Relaxed crystal structures

Hg2CdO3 (Cmcm), relaxed in r2SCAN+rVV10:
{"group": "Cmcm", "cell": {"a": 3.445, "b": 5.918, "c": 18.058}, "sites": [["Cd", "4a", 0, 0, 0], ["Hg", "8f", 0, 0.5231, 0.1606], ["O", "8f", 0, 0.3398, 0.0668], ["O", "4c", 0, 0.7282, 0.25]]}

Hg4CdO5 (C2), relaxed in r2SCAN+rVV10:
{"group": "C2", "cell": {"a": 6.033, "b": 3.445, "c": 15.216, "beta": 93.15}, "sites": [["Cd", "2a", 0, 0, 0], ["Hg", "4c", 0.7826, 0.7742, 0.1917], ["Hg", "4c", 0.8627, 0.7413, 0.4013], ["O", "4c", 0.8361, 0.5061, 0.0779], ["O", "4c", 0.7233, 0.0709, 0.3017], ["O", "2b", 0, 0.4045, 0.5]]}

Hg4CdO5 (Ama2), relaxed in r2SCAN+rVV10:
{"group": "Ama2", "cell": {"a": 29.844, "b": 5.971, "c": 3.487}, "sites": [["Cd", "4a", 0, 0, 0], ["Hg", "8c", 0.0955, 0.5341, 0.0061], ["Hg", "8c", 0.1974, 0.6513, 0.3616], ["O", "8c", 0.04, 0.3406, -0.0005], ["O", "8c", 0.1469, 0.7572, 0.0148], ["O", "4b", 0.25, 0.552, 0.6891]]}

Hg2CdO3 (Ama2), relaxed in r2SCAN+rVV10:
{"group": "Ama2", "cell": {"a": 18.075, "b": 5.955, "c": 3.424}, "sites": [["Cd", "4a", 0, 0, 0], ["Hg", "8c", 0.1607, 0.7391, 0.7842], ["O", "8c", 0.0668, 0.8264, 0.5084], ["O", "4b", 0.25, 0.6392, 0.0927]]}

Hg4CdO5 (Ama2), relaxed in r2SCAN+rVV10:
{"group": "Ama2", "cell": {"a": 29.852, "b": 6.043, "c": 3.447}, "sites": [["Cd", "4a", 0, 0, 0], ["Hg", "8c", 0.0955, 0.7287, 0.8003], ["Hg", "8c", 0.1974, 0.4925, 0.7983], ["O", "8c", 0.04, 0.8254, 0.5113], ["O", "8c", 0.1468, 0.6138, 0.1312], ["O", "4b", 0.25, 0.3776, 0.4842]]}
